Relaxed structures: Sr2PtPd3

In Sr2PtPd3, every Pd atom was replaced by Co, Ni or Au. Each began in the structure of Sr2PtPd3, and the atoms and the lattice relaxed within its symmetry.

Sr2PtCo3 (R-3m), spin-polarized, relaxed in PBEsol:
{"group": "R-3m", "cell": {"a": 5.127, "c": 13.571}, "sites": [["Co", "9d", 0, 0.5, 0.5], ["Pt", "3a", 0, 0, 0], ["Sr", "6c", 0, 0, 0.3771]]}

Sr2PtCo3 (R-3m), spin-polarized, relaxed in HSE06:
{"group": "R-3m", "cell": {"a": 5.372, "c": 14.657}, "sites": [["Co", "9d", 0, 0.5, 0.5], ["Pt", "3a", 0, 0, 0], ["Sr", "6c", 0, 0, 0.375]]}

Sr2PtAu3 (R-3m), relaxed in PBEsol:
{"group": "R-3m", "cell": {"a": 5.64, "c": 13.864}, "sites": [["Au", "9d", 0, 0.5, 0.5], ["Pt", "3a", 0, 0, 0], ["Sr", "6c", 0, 0, 0.3732]]}

Sr2PtAu3 (R-3m), relaxed in HSE06:
{"group": "R-3m", "cell": {"a": 5.764, "c": 13.91}, "sites": [["Au", "9d", 0, 0.5, 0.5], ["Pt", "3a", 0, 0, 0], ["Sr", "6c", 0, 0, 0.3724]]}

Sr2PtNi3 (R-3m), held on the lattice of Sr2PtPd3, relaxed in r2SCAN:
{"group": "R-3m", "cell": {"a": 5.554, "c": 13.55}, "sites": [["Ni", "9d", 0, 0.5, 0.5], ["Pt", "3a", 0, 0, 0], ["Sr", "6c", 0, 0, 0.3741]]}

Sr2PtNi3 (R-3m), held on the lattice of Sr2PtPd3, relaxed in PBEsol:
{"group": "R-3m", "cell": {"a": 5.503, "c": 13.403}, "sites": [["Ni", "9d", 0, 0.5, 0.5], ["Pt", "3a", 0, 0, 0], ["Sr", "6c", 0, 0, 0.3741]]}

Sr2PtNi3 (R-3m), held on the lattice of Sr2PtPd3, relaxed in HSE06:
{"group": "R-3m", "cell": {"a": 5.572, "c": 13.573}, "sites": [["Ni", "9d", 0, 0.5, 0.5], ["Pt", "3a", 0, 0, 0], ["Sr", "6c", 0, 0, 0.3739]]}
